Relaxed structures from a DFT study of an adlayer of NH2 on Si-terminated C54-TiSi2(111)

They can include metastable forms and reference structures, such as a clean host or a free molecule. Learned potentials proposed many of the starting structures, and made any amorphous part.

A slab (H36N18Si48Ti24), relaxed in rev-vdW-DF2 with the first 30 atoms held:
126
Lattice="11.8869 0 0 -3.2621 11.4608 0 0 0 25" pbc="T T F"
Si 0.07 2.651 6
Si 6.014 2.651 6
Si 2.945 6.471 6
Si 8.889 6.471 6
Si -0.123 10.292 6
Si 5.82 10.292 6
Si 3.042 1.896 6.934
Si 8.986 1.896 6.934
Si -0.026 5.716 6.934
Si 5.917 5.716 6.934
Si 2.849 9.536 6.934
Si 8.792 9.536 6.934
Ti 5.072 0.384 7.256
Ti 11.016 0.384 7.256
Ti 2.004 4.204 7.256
Ti 7.947 4.204 7.256
Ti -1.065 8.024 7.256
Ti 4.879 8.024 7.256
Ti -0.968 3.448 8.19
Ti 4.975 3.448 8.19
Ti 1.907 7.269 8.19
Ti 7.85 7.269 8.19
Ti -1.162 11.089 8.19
Ti 4.782 11.089 8.19
Si 1.062 1.936 8.512
Si 7.005 1.936 8.512
Si 3.937 5.757 8.512
Si 9.88 5.757 8.512
Si 0.868 9.577 8.512
Si 6.812 9.577 8.512
Si 4.011 1.201 9.406
Si 9.99 1.214 9.441
Si 0.943 5.006 9.447
Si 6.872 5.01 9.435
Si -2.126 8.836 9.412
Si 3.819 8.831 9.42
Si 8.659 11.066 9.639
Si 2.889 3.427 9.664
Si 8.858 3.451 9.737
Si -0.163 7.244 9.698
Si 5.763 7.283 9.675
Si 2.694 11.108 9.702
Si -0.195 10.33 10.52
Si -0.028 2.697 10.721
Si 5.898 2.654 10.716
Si 2.894 6.516 10.701
Si 8.851 6.518 10.724
Si 5.769 10.313 10.76
Ti 1.788 8.794 10.905
Ti 1.973 1.103 10.953
Ti 7.955 1.163 11.002
Ti 4.842 4.944 10.957
Ti 7.763 8.823 11.022
Ti -1.074 4.978 11.077
Ti 10.946 0.37 11.852
Ti 1.96 4.216 11.903
Si 6.741 6.564 11.882
Ti -1.122 8.039 11.944
Ti 4.938 0.317 12.033
Ti 7.764 4.218 11.979
Ti 4.702 7.987 12.016
Si -2.209 10.306 12.006
Si 3.681 10.321 12.031
Si 3.789 2.561 12.137
Si 0.854 6.466 12.052
Si 9.893 2.692 12.402
Si -0.12 10.316 13.065
Si 0.979 1.766 13.182
Si 7.133 1.837 13.174
H 5.469 3.661 13.335
H 8.662 7.531 13.363
H 9.072 0.107 13.471
Si 10.069 5.628 13.499
N 0.44 7.49 13.502
H 2.512 7.729 13.463
Si 7.206 9.518 13.5
N 6.432 3.42 13.585
H 0.016 3.967 13.596
N 9.64 7.369 13.642
N 4.227 1.681 13.711
N 0.91 3.48 13.675
N 3.418 7.329 13.699
N 2.892 10.587 13.664
N 6.747 11.245 13.741
H 0.95 8.308 13.833
N 8.456 4.993 13.972
Si 3.162 5.538 13.963
N 5.661 8.729 13.992
H 2.432 9.786 14.096
H 3.374 1.4 14.21
H 5.535 5.535 14.222
N 10.071 2.758 14.258
H 0.154 6.932 14.331
H 4.863 2.11 14.384
H 7.866 5.687 14.441
H 3.22 11.231 14.392
H 6.642 3.793 14.51
H 5.803 7.862 14.525
H 5.033 9.334 14.537
H 10.361 0.254 14.576
H 10.892 2.271 14.626
H 1.362 3.723 14.569
H 8.633 4.211 14.613
H 3.696 7.723 14.604
H -2.153 7.82 14.556
H 9.25 2.34 14.715
N 1.304 1.145 14.8
N 4.731 5.431 14.849
N 7.477 1.428 14.899
N -0.088 10.166 14.867
H 1.718 0.223 14.975
N 8.183 9.313 14.999
H 9.054 9.852 14.98
N -0.909 5.554 15.087
H 8.067 0.658 15.212
H -0.864 4.575 15.39
H 4.843 4.575 15.396
N 2.207 5.3 15.446
H 1.206 5.524 15.449
H -0.487 9.374 15.373
H 0.648 10.613 15.416
H 1.403 1.766 15.604
H 6.926 1.802 15.673
H -1.452 6.046 15.807
H 7.662 9.611 15.83
H 2.648 5.638 16.304

A slab (H36N18Si48Ti24), relaxed in rev-vdW-DF2 with the first 30 atoms held:
126
Lattice="11.8869 0 0 -3.2621 11.4608 0 0 0 25" pbc="T T F"
Si 0.07 2.651 6
Si 6.014 2.651 6
Si 2.945 6.471 6
Si 8.889 6.471 6
Si -0.123 10.292 6
Si 5.82 10.292 6
Si 3.042 1.896 6.934
Si 8.986 1.896 6.934
Si -0.026 5.716 6.934
Si 5.917 5.716 6.934
Si 2.849 9.536 6.934
Si 8.792 9.536 6.934
Ti 5.072 0.384 7.256
Ti 11.016 0.384 7.256
Ti 2.004 4.204 7.256
Ti 7.947 4.204 7.256
Ti -1.065 8.024 7.256
Ti 4.879 8.024 7.256
Ti -0.968 3.448 8.19
Ti 4.975 3.448 8.19
Ti 1.907 7.269 8.19
Ti 7.85 7.269 8.19
Ti -1.162 11.089 8.19
Ti 4.782 11.089 8.19
Si 1.062 1.936 8.512
Si 7.005 1.936 8.512
Si 3.937 5.757 8.512
Si 9.88 5.757 8.512
Si 0.868 9.577 8.512
Si 6.812 9.577 8.512
Si 4.01 1.201 9.405
Si 9.989 1.213 9.441
Si 0.944 5.007 9.449
Si 6.874 5.012 9.435
Si -2.125 8.835 9.412
Si 3.819 8.831 9.422
Si 8.658 11.063 9.637
Si 2.888 3.428 9.662
Si 8.859 3.45 9.733
Si -0.163 7.244 9.7
Si 5.765 7.283 9.68
Si 2.695 11.108 9.704
Si -0.193 10.329 10.522
Si -0.026 2.7 10.724
Si 5.897 2.651 10.697
Si 2.895 6.516 10.703
Si 8.848 6.519 10.728
Si 5.767 10.313 10.766
Ti 1.969 1.1 10.949
Ti 1.789 8.794 10.911
Ti 7.955 1.163 11.003
Ti 4.843 4.942 10.954
Ti 7.762 8.825 11.022
Ti -1.075 4.979 11.076
Ti 10.949 0.373 11.848
Ti 1.976 4.22 11.906
Si 6.739 6.571 11.895
Ti -1.121 8.037 11.949
Ti 4.947 0.318 12.039
Ti 7.77 4.222 11.971
Ti 4.696 7.983 12.02
Si -2.206 10.305 12.007
Si 3.68 10.317 12.039
Si 3.78 2.544 12.133
Si 0.853 6.463 12.052
Si 9.889 2.692 12.389
Si -0.114 10.314 13.068
Si 0.999 1.77 13.179
Si 7.129 1.863 13.174
H 5.458 3.637 13.206
H 8.667 7.526 13.383
H 9.084 0.131 13.499
N 6.412 3.444 13.528
Si 10.067 5.609 13.511
N 0.448 7.49 13.502
H 2.513 7.67 13.486
Si 7.207 9.534 13.49
H 0.013 3.954 13.583
N 4.234 1.692 13.714
N 0.914 3.482 13.667
N 3.431 7.296 13.725
N 9.646 7.355 13.651
N 2.909 10.598 13.677
N 6.762 11.263 13.748
H 0.964 8.308 13.825
N 8.448 4.986 13.977
Si 3.208 5.49 13.992
N 5.652 8.759 13.983
H 2.437 9.807 14.116
H 3.385 1.399 14.211
N 10.086 2.768 14.239
H 5.542 5.635 14.312
H 0.155 6.938 14.333
H 4.826 2.194 14.379
H 7.844 5.688 14.413
H 3.23 11.256 14.395
H 6.464 3.831 14.473
H 5.817 7.903 14.523
H 5.025 9.366 14.527
H 10.395 0.266 14.578
H 10.895 2.259 14.605
H 1.359 3.74 14.562
H 8.569 4.203 14.625
H 3.69 7.734 14.617
H -2.13 7.795 14.567
H 9.257 2.383 14.71
N 1.295 1.144 14.8
N 7.466 1.489 14.903
N 4.773 5.237 14.867
N -0.079 10.163 14.87
H 1.706 0.22 14.974
N 8.173 9.305 14.994
H 9.079 9.784 14.956
N -0.902 5.551 15.095
H 8.054 0.728 15.238
H -0.83 4.572 15.393
H -0.459 9.364 15.38
H 0.643 10.631 15.419
N 2.218 5.272 15.457
H 1.233 5.559 15.461
H 1.42 1.769 15.597
H 6.899 1.874 15.659
H 4.776 5.71 15.779
H -1.456 6.024 15.819
H 7.679 9.673 15.814
H 2.636 5.428 16.375

A slab (H36N18Si48Ti24), relaxed in rev-vdW-DF2 with the first 30 atoms held:
126
Lattice="11.8869 0 0 -3.2621 11.4608 0 0 0 25" pbc="T T F"
Si 0.07 2.651 6
Si 6.014 2.651 6
Si 2.945 6.471 6
Si 8.889 6.471 6
Si -0.123 10.292 6
Si 5.82 10.292 6
Si 3.042 1.896 6.934
Si 8.986 1.896 6.934
Si -0.026 5.716 6.934
Si 5.917 5.716 6.934
Si 2.849 9.536 6.934
Si 8.792 9.536 6.934
Ti 5.072 0.384 7.256
Ti 11.016 0.384 7.256
Ti 2.004 4.204 7.256
Ti 7.947 4.204 7.256
Ti -1.065 8.024 7.256
Ti 4.879 8.024 7.256
Ti -0.968 3.448 8.19
Ti 4.975 3.448 8.19
Ti 1.907 7.269 8.19
Ti 7.85 7.269 8.19
Ti -1.162 11.089 8.19
Ti 4.782 11.089 8.19
Si 1.062 1.936 8.512
Si 7.005 1.936 8.512
Si 3.937 5.757 8.512
Si 9.88 5.757 8.512
Si 0.868 9.577 8.512
Si 6.812 9.577 8.512
Si 4.026 1.23 9.412
Si 9.954 1.17 9.423
Si 0.92 5.016 9.411
Si 6.897 5.059 9.433
Si -2.122 8.827 9.416
Si 3.778 8.812 9.438
Si 2.703 11.067 9.636
Si 8.834 3.449 9.706
Si 2.902 3.476 9.723
Si -0.151 7.25 9.664
Si 8.688 11.059 9.669
Si 5.779 7.322 9.799
Si 0.004 2.7 10.621
Si 5.957 2.788 10.612
Si 2.786 6.462 10.61
Si -0.226 10.342 10.614
Si 8.849 6.53 10.66
Si 5.729 10.282 10.734
Ti 7.892 1.149 10.945
Ti 2.018 1.196 10.992
Ti -1.076 4.958 11.009
Ti 1.744 8.756 10.995
Ti 4.927 5.108 11.054
Ti 7.805 8.823 11.105
Ti 4.901 0.393 11.825
Ti 10.882 0.282 11.87
Ti -1.087 8.054 11.862
Si 3.617 10.38 11.903
Si 9.861 2.54 12.039
Ti 1.821 4.047 12.033
Ti 7.885 4.11 12.067
Si 0.911 6.411 12.139
Ti 4.531 7.951 12.069
Si -2.136 10.403 12.147
Si 3.979 2.717 12.161
Si 7.104 6.591 12.548
H 3.995 5.135 12.876
Si 6.49 1.861 13.133
Si 0.596 1.775 13.166
N 4.166 6.124 13.175
Si 9.532 5.725 13.327
Si 7.103 9.55 13.496
H -0.359 4.073 13.587
Si -0.241 9.81 13.558
N 9.25 2.959 13.683
N 3.257 3.314 13.725
N 0.497 3.523 13.702
H 1.905 8.699 13.738
H 8.983 0.131 13.828
N 6.553 3.577 13.783
N -1.81 7.391 13.756
N 0.732 11.33 13.76
N 6.701 11.302 13.812
H 5.654 4.04 13.912
H 4.947 6.102 13.861
N 2.774 8.182 13.939
N 5.481 8.857 13.938
H 3.402 0.625 14.133
H 8.812 2.167 14.176
Si 2.39 6.447 14.218
H 2.812 2.58 14.298
H 9.926 3.396 14.311
H 9.367 7.932 14.271
H 3.592 4.042 14.374
N 6.759 6.52 14.406
H -0.975 7.254 14.357
H 4.883 9.55 14.397
H 1.494 11.193 14.434
H 10.439 0.241 14.624
H 0.922 3.74 14.608
H 5.561 8.031 14.553
H 6.966 0.096 14.717
N 7.07 1.111 14.678
H 7.071 3.623 14.667
N 1.27 1.234 14.755
H 7.15 5.643 14.757
H 3.208 8.639 14.751
H 1.309 0.222 14.897
H 7.295 7.255 14.895
N 8.053 9.194 14.983
N 9.699 5.249 15.093
H 0.201 5.73 15.123
H 8.997 9.594 15.064
N 0.835 6.531 15.213
N -0.541 9.53 15.299
H 9.159 4.496 15.518
H 6.822 1.521 15.583
H 0.926 1.683 15.607
N 3.327 5.786 15.59
H -0.423 8.574 15.643
H 4.336 5.905 15.685
H 9.738 6.035 15.743
H 7.551 9.406 15.851
H -0.076 10.169 15.945
H 0.965 6.681 16.222
H 2.881 5.68 16.498

A slab (H42N21Si48Ti24), relaxed in rev-vdW-DF2 with the first 30 atoms held:
135
Lattice="11.8869 0 0 -3.2621 11.4608 0 0 0 25" pbc="T T F"
Si 0.07 2.651 6
Si 6.014 2.651 6
Si 2.945 6.471 6
Si 8.889 6.471 6
Si -0.123 10.292 6
Si 5.82 10.292 6
Si 3.042 1.896 6.934
Si 8.986 1.896 6.934
Si -0.026 5.716 6.934
Si 5.917 5.716 6.934
Si 2.849 9.536 6.934
Si 8.792 9.536 6.934
Ti 5.072 0.384 7.256
Ti 11.016 0.384 7.256
Ti 2.004 4.204 7.256
Ti 7.947 4.204 7.256
Ti -1.065 8.024 7.256
Ti 4.879 8.024 7.256
Ti -0.968 3.448 8.19
Ti 4.975 3.448 8.19
Ti 1.907 7.269 8.19
Ti 7.85 7.269 8.19
Ti -1.162 11.089 8.19
Ti 4.782 11.089 8.19
Si 1.062 1.936 8.512
Si 7.005 1.936 8.512
Si 3.937 5.757 8.512
Si 9.88 5.757 8.512
Si 0.868 9.577 8.512
Si 6.812 9.577 8.512
Si 9.928 1.176 9.389
Si 0.934 4.812 9.436
Si 6.925 5.014 9.445
Si 3.832 8.85 9.429
Si -2.181 8.883 9.398
Si 4.048 1.147 9.482
Si -0.306 7.408 9.556
Si 8.839 3.424 9.675
Si 5.813 7.231 9.661
Si 8.665 11.137 9.672
Si 2.977 3.388 9.765
Si 2.778 11.079 9.813
Si 5.664 10.268 10.548
Si 5.93 2.605 10.635
Si 8.745 6.454 10.68
Si 3.023 6.56 10.655
Si -0.179 10.276 10.737
Si 0.034 2.632 10.931
Ti -1.149 4.884 10.905
Ti 7.699 8.822 10.889
Ti 2.049 1.134 11.03
Ti 8.005 1.156 11.023
Ti 4.915 5.025 10.993
Ti 1.851 8.779 10.965
Si 0.783 6.421 11.355
Ti 10.7 0.214 11.811
Ti 4.873 8.017 11.839
Ti 7.866 4.201 11.908
Ti 2.004 4.188 11.994
Ti -1.267 7.959 11.952
Ti 4.938 0.315 12.053
Si 9.874 2.676 12.185
Si -2.277 10.353 12.242
H 5.146 3.789 12.504
H 7.859 7.954 12.627
N 4.122 3.988 12.781
N 6.811 7.885 12.836
Si 6.459 6.087 12.935
Si 3.543 2.268 13.036
Si 3.251 9.842 13.008
H -0.267 5.586 13.273
Si 5.373 10.816 13.296
H 1.119 8.516 13.538
N 8.266 10.772 13.542
Si 3.6 6.977 13.628
H 4.208 4.474 13.681
N 2.268 5.712 13.697
H 6.615 8.447 13.704
N 6.985 3.17 13.836
Si 9.332 5.392 13.761
H 1.382 6.215 13.806
N 0.127 8.358 13.759
H 1.461 1.014 13.87
Si 6.382 1.45 13.916
N 9.461 7.211 13.921
N 10.606 2.555 14.008
Si -0.743 9.911 13.966
H 7.835 9.969 14.001
N 0.576 11.068 14.024
Si 0.509 3.157 14.145
N -0.754 5.178 14.089
H 8.56 7.664 14.092
H 6.356 3.882 14.25
H 11.875 0 14.251
H 8.818 1.544 14.295
N 8.119 0.81 14.42
H 10.681 1.595 14.367
H 7.797 3.248 14.462
H 1.351 10.564 14.528
H 3.583 0.43 14.596
H 2.326 5.139 14.555
H 0.085 7.764 14.595
N 0.96 1.427 14.677
H 10.029 3.114 14.674
N 6.249 5.806 14.714
H -1.888 7.5 14.748
N 5.967 9.801 14.738
N 2.848 9.751 14.8
N 3.51 2.437 14.882
H -0.508 5.764 14.902
H 4.381 2.876 15.197
H 5.396 6.136 15.17
H 5.102 9.496 15.205
H 2.755 3.027 15.252
H 7.044 6.135 15.266
H 2.867 8.885 15.338
H 8.089 0.559 15.416
H 1.657 1.407 15.425
N 8.998 4.675 15.408
N 3.675 7.027 15.417
H 6.516 10.318 15.435
H 2.956 10.59 15.388
N -1.471 9.678 15.559
N 5.922 1.148 15.651
N 0.843 3.75 15.827
H 8.055 4.689 15.794
H -2.249 10.302 15.78
H 4.934 1.239 15.895
H 4.331 7.607 15.938
H 3.105 6.457 16.043
H 0.39 4.584 16.192
H 9.666 4.88 16.157
H 6.465 1.677 16.341
H -0.808 9.713 16.338
H 0.878 3.048 16.569

A slab (H42N21Si48Ti24), relaxed in rev-vdW-DF2 with the first 30 atoms held:
135
Lattice="11.8869 0 0 -3.2621 11.4608 0 0 0 25" pbc="T T F"
Si 0.07 2.651 6
Si 6.014 2.651 6
Si 2.945 6.471 6
Si 8.889 6.471 6
Si -0.123 10.292 6
Si 5.82 10.292 6
Si 3.042 1.896 6.934
Si 8.986 1.896 6.934
Si -0.026 5.716 6.934
Si 5.917 5.716 6.934
Si 2.849 9.536 6.934
Si 8.792 9.536 6.934
Ti 5.072 0.384 7.256
Ti 11.016 0.384 7.256
Ti 2.004 4.204 7.256
Ti 7.947 4.204 7.256
Ti -1.065 8.024 7.256
Ti 4.879 8.024 7.256
Ti -0.968 3.448 8.19
Ti 4.975 3.448 8.19
Ti 1.907 7.269 8.19
Ti 7.85 7.269 8.19
Ti -1.162 11.089 8.19
Ti 4.782 11.089 8.19
Si 1.062 1.936 8.512
Si 7.005 1.936 8.512
Si 3.937 5.757 8.512
Si 9.88 5.757 8.512
Si 0.868 9.577 8.512
Si 6.812 9.577 8.512
Si 9.957 1.187 9.387
Si 0.938 4.86 9.411
Si 6.895 5.017 9.423
Si -2.192 8.858 9.385
Si 3.867 8.874 9.442
Si 4.022 1.143 9.49
Si -0.303 7.352 9.569
Si 8.67 11.118 9.629
Si 2.948 3.379 9.739
Si 8.831 3.45 9.667
Si 5.82 7.254 9.729
Si 2.754 11.075 9.799
Si 5.903 2.577 10.606
Si 3.094 6.604 10.636
Si 5.704 10.337 10.634
Si 8.683 6.439 10.683
Si -0.008 2.667 10.847
Si -0.198 10.268 10.783
Ti 7.995 1.179 10.946
Ti -1.116 4.971 10.94
Ti 7.718 8.804 10.938
Ti 1.994 1.129 11.016
Ti 4.9 4.984 10.962
Ti 1.863 8.79 10.966
Si 0.911 6.442 11.391
Ti 10.851 0.284 11.777
Ti 7.726 4.181 11.898
Ti 4.835 8.122 11.919
Ti 4.848 0.316 12.032
Ti 1.988 4.189 11.954
Ti -1.206 7.769 11.956
Si 9.827 2.74 12.131
Si -2.239 10.224 12.073
H 5.065 3.632 12.365
N 4.088 3.927 12.724
H 7.779 7.885 12.864
Si 6.255 6.052 12.956
N 6.725 7.835 13.002
Si 3.037 9.896 13.007
Si 3.47 2.258 13.111
H -0.758 4.943 13.063
N -1.282 5.824 13.312
H 8.651 1.167 13.411
H 4.295 4.425 13.6
Si 3.487 7.008 13.625
H 7.639 9.957 13.559
N 2.305 5.608 13.71
H 0.806 8.545 13.729
N 6.92 3.052 13.791
Si 8.92 5.5 13.846
N 7.044 10.773 13.755
H 1.007 0.66 13.91
Si 6.293 1.335 13.857
N 10.634 2.657 13.891
Si 0.606 3.019 13.975
H -0.647 6.22 14.015
H 6.602 8.198 13.956
N -0.184 8.379 13.956
Si 5.287 10.364 13.975
H 1.41 5.909 14.113
Si -1.084 9.93 14.055
N 8.094 0.701 14.187
H 6.251 3.72 14.212
N 0.247 11.069 14.189
H 10.564 1.712 14.279
H 7.748 3.121 14.393
H 2.658 4.917 14.398
H 10.07 3.269 14.545
N 1.005 1.404 14.622
H 7.471 11.195 14.594
H 3.227 0.438 14.718
N 5.946 5.601 14.69
N 8.815 7.138 14.652
H 1.05 10.596 14.651
H -0.203 7.859 14.843
N 2.643 9.785 14.775
N 3.388 2.751 14.889
H 8.464 1.065 15.082
H 5.204 6.064 15.224
H 7.945 7.263 15.18
H 4.283 2.967 15.335
H 6.749 5.444 15.301
H 9.571 7.213 15.342
H 2.778 8.918 15.299
N 9.151 4.476 15.382
N 3.573 7.135 15.403
H 2.748 10.635 15.355
H 0.563 1.048 15.474
H 2.787 2.193 15.497
N 0.485 4.021 15.491
N 5.931 1.085 15.621
N 5.448 9.715 15.632
N -1.989 9.964 15.57
H 9.178 9.249 15.661
H 4.261 7.745 15.848
H 4.962 1.219 15.907
H 1.405 4.135 15.927
H 8.312 4.323 15.949
H 9.86 4.877 16.008
H 3.046 6.566 16.066
H 6.289 9.984 16.146
H -0.119 3.602 16.207
H 4.638 9.787 16.245
H 6.53 1.574 16.293
H -1.454 10.04 16.438

A slab (H42N21Si48Ti24), relaxed in rev-vdW-DF2 with the first 30 atoms held:
135
Lattice="11.8869 0 0 -3.2621 11.4608 0 0 0 25" pbc="T T F"
Si 0.07 2.651 6
Si 6.014 2.651 6
Si 2.945 6.471 6
Si 8.889 6.471 6
Si -0.123 10.292 6
Si 5.82 10.292 6
Si 3.042 1.896 6.934
Si 8.986 1.896 6.934
Si -0.026 5.716 6.934
Si 5.917 5.716 6.934
Si 2.849 9.536 6.934
Si 8.792 9.536 6.934
Ti 5.072 0.384 7.256
Ti 11.016 0.384 7.256
Ti 2.004 4.204 7.256
Ti 7.947 4.204 7.256
Ti -1.065 8.024 7.256
Ti 4.879 8.024 7.256
Ti -0.968 3.448 8.19
Ti 4.975 3.448 8.19
Ti 1.907 7.269 8.19
Ti 7.85 7.269 8.19
Ti -1.162 11.089 8.19
Ti 4.782 11.089 8.19
Si 1.062 1.936 8.512
Si 7.005 1.936 8.512
Si 3.937 5.757 8.512
Si 9.88 5.757 8.512
Si 0.868 9.577 8.512
Si 6.812 9.577 8.512
Si 9.925 1.177 9.386
Si 0.926 4.863 9.433
Si 6.929 5.02 9.449
Si -2.17 8.866 9.407
Si 3.819 8.852 9.424
Si 4.054 1.148 9.489
Si -0.279 7.382 9.573
Si 2.952 3.376 9.732
Si 8.836 3.434 9.689
Si 5.803 7.237 9.661
Si 8.669 11.124 9.672
Si 2.79 11.087 9.821
Si 5.951 2.608 10.63
Si 2.974 6.539 10.639
Si 5.67 10.272 10.555
Si 8.748 6.465 10.682
Si -0.159 10.283 10.733
Si 0.02 2.635 10.842
Ti -1.146 4.9 10.924
Ti 4.885 5.011 10.946
Ti 7.695 8.823 10.893
Ti 2.037 1.132 11.027
Ti 8.019 1.164 11.033
Ti 1.863 8.779 10.997
Si 0.754 6.413 11.461
Ti 10.731 0.249 11.802
Ti 4.815 8.011 11.83
Ti 7.861 4.228 11.949
Ti 1.998 4.165 11.963
Ti -1.27 7.977 11.96
Ti 4.958 0.332 12.051
Si 9.902 2.714 12.172
Si -2.233 10.367 12.238
H 5.089 3.709 12.374
H 7.747 7.787 12.573
N 4.093 3.967 12.719
N 6.718 7.85 12.837
Si 6.288 6.066 12.935
Si 3.539 2.261 13.043
Si 3.3 9.901 13.006
Si 5.42 10.872 13.306
H 1.146 8.43 13.52
N 8.269 10.713 13.497
H 4.276 4.477 13.597
H -0.429 5.194 13.576
Si 3.475 7.003 13.615
N 2.263 5.61 13.685
H 6.592 8.425 13.709
N 0.154 8.341 13.778
H 1.57 0.687 13.934
Si 6.43 1.458 13.931
N 10.793 2.568 13.926
N 6.955 3.198 13.855
Si 9.105 5.616 13.896
H 1.351 6.016 13.925
N 9.395 7.425 13.87
H 7.794 9.913 13.916
Si 0.781 2.877 13.992
H 8.559 7.994 14.01
Si -0.681 9.906 13.97
N 0.644 11.063 14.026
H 6.154 3.806 14.077
H 8.829 1.667 14.225
H 8.571 11.369 14.247
N 8.188 0.893 14.419
N -1.093 5.242 14.367
H 10.663 1.706 14.471
H 10.477 3.398 14.475
H 2.464 5.007 14.5
H 1.442 10.594 14.506
H 3.666 0.427 14.602
H 7.599 3.437 14.627
N 5.88 5.668 14.629
H 0.086 7.709 14.583
N 1.102 1.233 14.678
H -1.953 7.672 14.712
N 5.994 9.839 14.726
N 3.029 9.805 14.831
N 3.586 2.433 14.884
H 4.453 2.912 15.148
H -0.736 5.889 15.083
H 6.63 5.29 15.214
H 5.245 6.243 15.183
H 5.111 9.55 15.177
H 2.833 2.99 15.315
H 2.572 9.022 15.296
H 8.207 0.68 15.424
H 1.791 1.28 15.435
N 3.418 7.13 15.394
H 6.555 10.33 15.431
H 2.985 10.675 15.387
N 0.999 3.635 15.638
N 8.543 5.298 15.622
N -1.406 9.687 15.569
N 5.978 1.147 15.666
H 0.472 4.491 15.792
H -2.158 10.335 15.807
H 4.992 1.272 15.903
H 3.947 7.822 15.921
H 3.033 6.402 15.997
H 8.072 6.074 16.093
H 9.309 4.998 16.229
H -0.739 9.675 16.345
H 6.53 1.67 16.354
H 0.783 3.006 16.418

A slab (H42N21Si48Ti24), relaxed in rev-vdW-DF2 with the first 30 atoms held:
135
Lattice="11.8869 0 0 -3.2621 11.4608 0 0 0 25" pbc="T T F"
Si 0.07 2.651 6
Si 6.014 2.651 6
Si 2.945 6.471 6
Si 8.889 6.471 6
Si -0.123 10.292 6
Si 5.82 10.292 6
Si 3.042 1.896 6.934
Si 8.986 1.896 6.934
Si -0.026 5.716 6.934
Si 5.917 5.716 6.934
Si 2.849 9.536 6.934
Si 8.792 9.536 6.934
Ti 5.072 0.384 7.256
Ti 11.016 0.384 7.256
Ti 2.004 4.204 7.256
Ti 7.947 4.204 7.256
Ti -1.065 8.024 7.256
Ti 4.879 8.024 7.256
Ti -0.968 3.448 8.19
Ti 4.975 3.448 8.19
Ti 1.907 7.269 8.19
Ti 7.85 7.269 8.19
Ti -1.162 11.089 8.19
Ti 4.782 11.089 8.19
Si 1.062 1.936 8.512
Si 7.005 1.936 8.512
Si 3.937 5.757 8.512
Si 9.88 5.757 8.512
Si 0.868 9.577 8.512
Si 6.812 9.577 8.512
Si 9.929 1.192 9.381
Si 0.95 4.762 9.423
Si 6.899 5 9.432
Si -2.199 8.901 9.401
Si 3.85 8.867 9.42
Si 4.046 1.141 9.488
Si -0.372 7.397 9.537
Si 8.85 3.454 9.689
Si 5.821 7.239 9.669
Si 8.664 11.153 9.673
Si 3.003 3.377 9.785
Si 2.789 11.09 9.82
Si 3.125 6.616 10.63
Si 5.669 10.29 10.557
Si 5.902 2.59 10.653
Si 8.687 6.436 10.655
Si -0.153 10.298 10.737
Si 0.008 2.655 10.892
Ti 7.7 8.841 10.903
Ti 2.038 1.138 11.041
Ti 8.007 1.173 11.016
Ti -1.12 4.967 10.956
Ti 4.926 5.015 11.018
Ti 1.887 8.819 10.971
Si 0.909 6.464 11.182
Ti 10.712 0.241 11.813
Ti 4.895 8.047 11.845
Ti 7.752 4.171 11.908
Ti 2.017 4.181 11.979
Ti -1.289 7.827 12.011
Ti 4.958 0.308 12.077
Si 9.842 2.752 12.163
Si -2.249 10.372 12.241
H 5.097 3.794 12.546
H 7.886 7.926 12.621
N 4.069 3.974 12.823
N 6.837 7.892 12.823
Si 3.517 2.231 13.046
H -0.387 4.781 13.045
Si 6.452 6.113 12.959
Si 3.305 9.836 13.02
N -1.032 5.6 13.196
Si 5.436 10.828 13.298
H 1.412 6.401 13.5
N 2.237 5.801 13.608
H -0.452 6.315 13.649
Si 3.689 6.915 13.63
H 1.102 8.482 13.613
N 8.382 10.983 13.573
H 4.118 4.445 13.736
Si 9.122 5.493 13.655
H 6.674 8.491 13.671
Si 6.404 1.412 13.935
N 6.886 3.19 13.925
N 0.117 8.32 13.867
N 10.692 2.649 13.96
N 9.317 7.306 13.97
Si -0.736 9.908 13.965
N 0.62 11.027 14.037
H 8.803 1.647 14.121
Si 0.652 3.087 14.131
H 7.962 10.236 14.129
H 0.237 0.22 14.194
H 10.656 1.674 14.284
H 6.108 3.76 14.266
H 8.487 7.815 14.275
N 8.177 0.882 14.384
H 2.104 5.316 14.51
H 3.61 0.384 14.604
H 10.125 3.229 14.626
H 7.637 3.378 14.604
H 1.375 10.507 14.553
N 6.489 6.035 14.795
H -1.932 7.457 14.761
H 0.13 7.88 14.801
N 2.878 9.66 14.811
N 6.033 9.835 14.766
N 3.497 2.367 14.904
N 0.892 1.586 15.124
H 5.701 5.554 15.24
H 6.473 6.978 15.2
H 5.183 9.476 15.221
H 4.437 2.537 15.271
H 2.901 3.113 15.28
N 9.17 4.743 15.312
H 3.051 8.787 15.313
H 8.241 0.728 15.398
H 1.871 1.441 15.398
N 3.752 6.816 15.411
H 3.054 10.478 15.411
N 0.701 4.234 15.55
H 0.255 5.15 15.46
H 6.547 10.365 15.479
N -1.475 9.732 15.566
N 5.986 1.065 15.681
H 8.293 4.995 15.784
H -2.22 10.394 15.782
H 9.945 5.047 15.911
H 5.02 0.952 15.981
H 0.325 1.61 15.982
H 3.025 6.399 15.993
H 4.478 7.245 15.981
H -0.812 9.74 16.346
H 6.482 1.611 16.391
H 0.472 3.856 16.473
